Relaxed structures: amorphous Co46Fe29Zr16Mo9

A learned potential made each cell by melting and quenching, and DFT then relaxed it at 0 K.

A cell of the glass, with its volume free (46 Co, 29 Fe, 9 Mo and 16 Zr atoms), relaxed in r2SCAN:
100
Lattice="11.034 0 0 0 11.034 0 0 0 11.034" pbc="T T T"
Zr 7.989 10.468 0.007
Zr 3.182 2.004 0.082
Co 3.693 4.917 0.239
Co 3.794 10.174 0.492
Co 9.274 5.356 0.632
Co 3.826 7.414 0.589
Co 0.68 1.572 0.812
Zr 6.265 5.424 0.948
Fe 1.876 8.92 0.944
Mo 8.313 8.002 1.123
Zr 6.602 2.061 1.411
Co 9.173 1.303 1.554
Co 2.003 6.559 1.716
Mo 10.756 7.475 1.717
Fe 6.003 10.001 1.697
Mo 10.679 10.333 1.753
Fe 2.149 0.134 2.121
Fe 4.431 3.571 2.064
Fe 8.55 3.763 2.12
Co 6.063 7.651 2.1
Co 4.469 0.802 2.232
Co 2.202 4.322 2.45
Fe 10.926 5.113 2.584
Co 4.18 6.032 2.554
Co 8.129 10.536 2.674
Mo 8.356 6.247 2.903
Zr 0.015 2.423 2.967
Zr 3.985 8.977 3.073
Co 2.757 2.19 3.269
Fe 1.298 9.018 3.291
Co 6.689 4.203 3.7
Co 9.983 8.909 3.797
Co 6.163 0.116 3.862
Mo 7.998 1.895 3.89
Co 9.814 0.344 4.082
Co 5.22 2.468 4.087
Fe 5.825 6.354 4.242
Fe 9.331 4.186 4.321
Fe 3.825 4.501 4.309
Zr 2.071 6.574 4.317
Zr 7.345 8.684 4.257
Co 10.344 6.469 4.367
Co 3.906 0.38 4.488
Fe 0.866 4.131 4.945
Zr 1.317 0.205 4.986
Co 7.912 5.791 5.537
Co 3.047 9.191 5.514
Fe 0.659 8.609 5.574
Fe 10.169 2.151 5.687
Fe 5.511 9.808 5.813
Co 4.239 7.1 5.86
Co 9.307 7.78 5.898
Zr 3.099 2.578 5.981
Fe 7.815 3.221 5.989
Co 5.803 1.459 6.105
Fe 10.041 10.288 6.114
Fe 7.958 0.602 6.174
Co 0.358 6.34 6.433
Zr 5.402 4.497 6.533
Fe 9.829 4.67 6.572
Co 2.61 5.185 6.636
Fe 3.931 0.154 6.842
Co 8.014 9.366 6.898
Co 2.227 7.606 7.131
Zr 6.498 7.383 7.329
Mo 0.8 3.415 7.494
Fe 1.983 10.07 7.584
Co 4.268 8.862 7.691
Co 0.084 0.675 7.788
Fe 7.765 4.754 7.901
Co 9.243 6.616 7.909
Fe 6.759 2.442 8.082
Mo 9.374 2.433 8.198
Zr 10.954 8.659 8.232
Co 2.287 1.376 8.265
Mo 6.352 10.688 8.29
Co 4.573 1.919 8.456
Co 0.918 5.761 8.547
Co 8.919 10.825 8.504
Co 3.038 3.719 8.837
Zr 3.663 6.324 8.881
Fe 9.929 4.652 9.246
Co 5.847 5.134 9.203
Fe 8.352 8.554 9.191
Fe 3.866 10.765 9.243
Co 0.634 2.348 9.637
Co 2.751 8.773 9.617
Fe 7.793 6.353 9.868
Co 7.652 1.588 9.976
Co 7.741 3.886 10.192
Fe 10.181 6.868 10.179
Mo 1.364 10.826 10.212
Co 10.112 0.656 10.272
Co 5.375 3.219 10.338
Zr 5.681 8.514 10.261
Co 1.436 7.145 10.436
Co 5.508 0.537 10.637
Fe 10.47 9.197 10.681
Fe 9.684 2.913 11.03
Zr 1.033 4.521 11.028

A cell of the glass, with its volume free (46 Co, 29 Fe, 9 Mo and 16 Zr atoms), relaxed in r2SCAN:
100
Lattice="11.0373 0 0 0 11.0373 0 0 0 11.0373" pbc="T T T"
Co 1.864 5.459 0.063
Mo 5.058 9.966 0.132
Co 3.635 1.243 0.392
Zr 2.84 7.839 0.38
Co 4.054 5.408 0.72
Co 10.972 10.965 0.694
Co 5.021 3.206 0.876
Fe 7.203 8.575 0.999
Co 5.911 1.024 1.085
Zr 8.509 0.223 1.47
Zr 2.378 3.363 1.538
Co 10.991 4.769 1.466
Co 10.112 8.888 1.532
Zr 6.452 5.586 1.59
Fe 1.71 0.661 1.937
Mo 9.147 6.724 1.861
Fe 8.657 4.182 1.996
Co 1.297 9.267 2.021
Fe 4.963 7.949 2.153
Fe 0.896 6.757 2.267
Mo 3.691 10.152 2.252
Zr 10.445 2.384 2.494
Fe 6.916 2.543 2.63
Fe 4.205 1.741 2.77
Co 3.016 5.711 2.765
Co 4.944 4.076 3.148
Zr 6.169 10.616 3.246
Co 8.728 9.29 3.32
Fe 10.677 10.689 3.307
Co 6.89 7.783 3.383
Co 1.062 4.339 3.496
Co 2.807 7.87 3.566
Fe 10.013 5.364 3.911
Fe 1.672 1.827 3.97
Fe 7.406 5.418 3.972
Co 4.961 6.295 3.987
Co 11.01 8.09 3.966
Co 8.303 3.365 4.38
Zr 1.922 10.099 4.566
Fe 5.766 2.232 4.698
Fe 4.784 8.907 4.714
Co 4.003 0.644 4.811
Fe 1.418 6.232 4.805
Fe 8.837 7.363 4.777
Zr 8.533 0.752 4.967
Zr 3.263 3.743 5.068
Fe 7.462 9.281 5.374
Co 0.003 0.851 5.553
Zr 0.148 3.545 5.734
Co 6.536 7.048 5.692
Fe 5.689 4.698 5.772
Fe 10.15 9.431 5.797
Co 6.043 0.135 6.088
Co 10.541 6.702 6.219
Co 1.394 8.172 6.222
Fe 2.258 1.361 6.316
Co 7.158 2.697 6.401
Zr 3.791 7.063 6.387
Zr 8.399 5.143 6.515
Mo 3.67 10.139 6.909
Fe 4.629 1.905 7.092
Co 9.333 2.299 7.068
Fe 5.905 8.821 7.1
Co 1.142 10.382 7.142
Fe 8.436 7.873 7.419
Co 9.873 0.032 7.624
Co 2.168 3.299 7.634
Co 7.838 10.181 7.626
Co 4.017 4.712 7.66
Co 0.544 1.713 8.003
Co 10.79 8.47 8.038
Zr 1.407 5.97 8.144
Mo 5.905 6.408 8.146
Fe 5.991 3.584 8.162
Co 10.496 4.076 8.212
Fe 7.327 1.405 8.284
Co 5.541 10.768 8.516
Co 9.831 6.216 8.649
Co 2.05 8.672 8.718
Fe 8.209 3.816 8.832
Mo 3.076 0.58 8.893
Fe 4.335 8.597 9.021
Fe 0.554 10.72 9.339
Co 3.653 6.249 9.439
Co 6.717 8.777 9.411
Mo 3.349 3.462 9.732
Co 5.298 1.746 9.796
Zr 9.73 1.688 9.932
Zr 9.178 9.357 9.982
Fe 0.765 3.735 10.071
Co 5.603 4.68 10.113
Zr 7.839 6.401 10.067
Co 7.167 0.11 10.269
Co 1.352 1.586 10.67
Fe 9.565 4.425 10.744
Co 0.585 8.854 10.652
Mo 10.777 6.686 10.769
Co 5.432 7.26 10.789
Co 2.351 10.377 10.936
Mo 7.365 2.91 11.032

A cell of the glass, with its volume free (46 Co, 29 Fe, 9 Mo and 16 Zr atoms), relaxed in r2SCAN:
100
Lattice="11.0319 0 0 0 11.0319 0 0 0 11.0319" pbc="T T T"
Mo 0.217 7.349 0.046
Co 2.177 9.021 0.207
Co 7.931 9.425 0.154
Co 5.434 9.515 0.348
Co 2.523 4.31 0.456
Mo 4.724 2.842 0.607
Fe 6.703 4.276 0.619
Fe 0.193 4.735 0.557
Zr 6.69 0.708 0.986
Zr 8.949 2.84 1.049
Fe 9.132 5.777 1.126
Zr 6.755 7 1.124
Zr 3.588 0.163 1.189
Co 1.073 0.33 1.181
Fe 2.258 6.691 1.433
Mo 9.446 10.83 1.46
Fe 9.405 8.217 1.594
Co 0.429 2.614 1.752
Co 2.669 2.653 2.2
Zr 4.471 5.041 2.439
Zr 4.258 8.417 2.419
Zr 0.935 9.24 2.536
Co 0.146 6.645 2.56
Fe 6.523 2.846 2.697
Co 1.579 4.721 2.737
Co 7.256 9.172 2.686
Co 10.156 4.577 2.912
Co 7.515 4.816 3.1
Co 10.506 0.871 3.164
Co 5.551 10.621 3.175
Fe 7.724 0.689 3.425
Fe 1.868 0.808 3.399
Mo 8.767 6.838 3.614
Co 6.12 6.914 3.705
Co 8.787 2.758 3.782
Zr 4.443 1.804 3.938
Co 9.184 9.752 3.873
Zr 2.625 6.85 4.449
Co 2.944 3.929 4.539
Fe 10.694 8.063 4.494
Zr 0.406 2.89 4.597
Co 2.835 9.845 4.578
Fe 5.328 4.591 4.841
Co 5.226 8.985 4.81
Co 0.344 5.652 4.892
Co 0.589 10.65 4.946
Fe 9.327 0.824 5.16
Co 9.242 4.592 5.153
Co 7.558 8.237 5.383
Co 7.325 5.707 5.548
Co 7.103 10.586 5.527
Zr 7.014 2.566 5.664
Fe 2.424 1.245 5.807
Fe 5.24 6.876 5.899
Co 4.274 10.775 6.141
Co 1.083 8.218 6.259
Co 3.583 5.253 6.388
Mo 9.912 9.765 6.39
Co 4.418 2.81 6.456
Co 9.246 2.769 6.579
Zr 9.668 6.763 6.709
Fe 3.391 8.438 6.653
Fe 10.981 1.222 6.781
Fe 2.029 3.51 6.812
Co 10.91 4.322 7.116
Co 5.888 4.76 7.243
Fe 5.765 8.998 7.169
Fe 1.662 10.355 7.297
Fe 5.915 0.67 7.386
Fe 8.43 0.711 7.564
Mo 1.631 6.161 7.552
Co 6.97 6.943 7.601
Co 8.295 4.741 7.719
Fe 8.027 9.196 7.71
Fe 3.576 1.253 7.996
Mo 4.263 6.769 8.388
Co 10.713 8.424 8.388
Fe 1.36 1.751 8.487
Fe 10.538 10.841 8.739
Zr 3.783 3.879 8.898
Fe 1.834 8.344 8.908
Mo 9.84 2.793 8.959
Zr 3.996 9.823 9.045
Zr 6.877 2.73 9.12
Co 10.573 5.649 9.246
Fe 1.113 3.97 9.339
Mo 6.803 10.598 9.37
Co 6.464 5.496 9.466
Fe 6.145 8.027 9.587
Zr 8.744 7.436 9.756
Co 1.739 10.915 9.862
Co 4.898 1.155 9.992
Fe 2.243 6.18 10.044
Co 8.826 0.621 10.162
Co 8.582 4.731 10.164
Fe 11.005 1.52 10.658
Co 2.328 2.101 10.734
Co 4.008 7.713 10.828
Co 10.762 9.694 10.806
Co 4.63 5.471 10.885

A cell of the glass, with its volume free (46 Co, 29 Fe, 9 Mo and 16 Zr atoms), relaxed in r2SCAN:
100
Lattice="11.043 0 0 0 11.043 0 0 0 11.043" pbc="T T T"
Co 8.19 3.425 0.166
Fe 4.763 10.346 0.337
Fe 0.847 5.298 0.356
Mo 7.424 9.522 0.493
Fe 5.811 3.586 0.577
Mo 4.067 5.772 0.612
Co 2.549 1.013 0.911
Co 3.38 3.3 0.949
Fe 5.194 8.022 0.914
Co 6.868 1.165 0.982
Zr 7.36 6.079 0.959
Co 2.06 7.383 0.983
Zr 0.108 9.572 1.217
Fe 0.988 3.114 1.591
Co 9.248 2.099 1.726
Fe 9.723 4.478 1.657
Mo 10.426 6.903 1.685
Co 0.22 1.001 1.802
Fe 2.36 5.073 2.317
Zr 3.125 9.48 2.257
Co 8.447 8.206 2.433
Fe 6.02 10.11 2.449
Mo 8.851 10.758 2.351
Zr 4.725 1.41 2.533
Mo 7.274 3.539 2.637
Co 4.969 4.517 2.581
Co 3.54 6.898 2.923
Co 0.303 4.965 3.269
Co 8.762 5.951 3.343
Co 2.169 0.659 3.359
Zr 5.917 7.497 3.394
Fe 1.359 7.555 3.421
Co 7.393 1.216 3.491
Co 11.031 0.057 3.923
Zr 9.983 2.802 3.991
Zr 2.483 3.082 4.1
Co 5.43 2.928 4.343
Fe 7.449 9.846 4.3
Co 4.444 10.241 4.259
Zr 10.061 8.775 4.39
Mo 4.211 5.2 4.738
Co 1.792 5.723 4.929
Mo 1.888 9.994 5.134
Zr 7.244 4.903 5.204
Fe 3.493 7.994 5.202
Fe 9.182 0.546 5.352
Fe 7.924 7.494 5.39
Fe 5.956 0.501 5.543
Fe 7.435 2.361 5.479
Zr 10.199 5.823 5.533
Co 3.467 1.132 5.564
Co 5.847 9.03 5.717
Fe 0.651 1.399 5.883
Co 5.486 6.782 5.876
Co 1.001 7.681 5.862
Co 0.716 3.815 5.973
Fe 4.993 3.322 6.494
Co 10.958 10.025 6.543
Fe 8.266 9.746 6.58
Fe 9.555 3.046 6.727
Fe 3.879 10.173 6.71
Mo 2.568 2.896 7.242
Zr 3.17 5.745 7.237
Co 7.065 7.883 7.515
Co 7.065 3.478 7.571
Fe 1.781 0.218 7.734
Mo 7.67 1.049 7.684
Co 8.613 5.444 7.712
Co 6.14 5.696 7.698
Co 4.583 8.087 7.745
Co 6.084 10.151 7.682
Fe 10.068 0.559 7.895
Fe 4.821 1.27 7.92
Zr 9.87 7.857 7.91
Zr 1.927 8.554 8.094
Co 0.336 2.409 8.364
Zr 0.297 5.083 8.486
Co 9.077 3.242 8.982
Co 8.228 9.704 9.014
Co 4.046 10.37 9.079
Zr 4.565 3.868 9.207
Co 2.788 1.501 9.359
Co 10.902 9.937 9.376
Fe 7.209 4.775 9.587
Co 7.677 7.118 9.596
Fe 5.905 8.734 9.613
Co 6.746 2.347 9.683
Co 2.533 6.061 9.727
Co 5.219 6.472 9.676
Co 6.402 0.082 9.793
Fe 1.963 3.54 10.123
Co 0.566 7.481 10.189
Co 9.543 5.629 10.31
Co 3.546 8.226 10.298
Fe 0.74 1.028 10.356
Co 2.136 10.122 10.439
Zr 9.081 0.77 10.507
Fe 4.677 1.55 10.729
Co 10.643 3.215 10.726
Fe 9.39 8.187 10.721
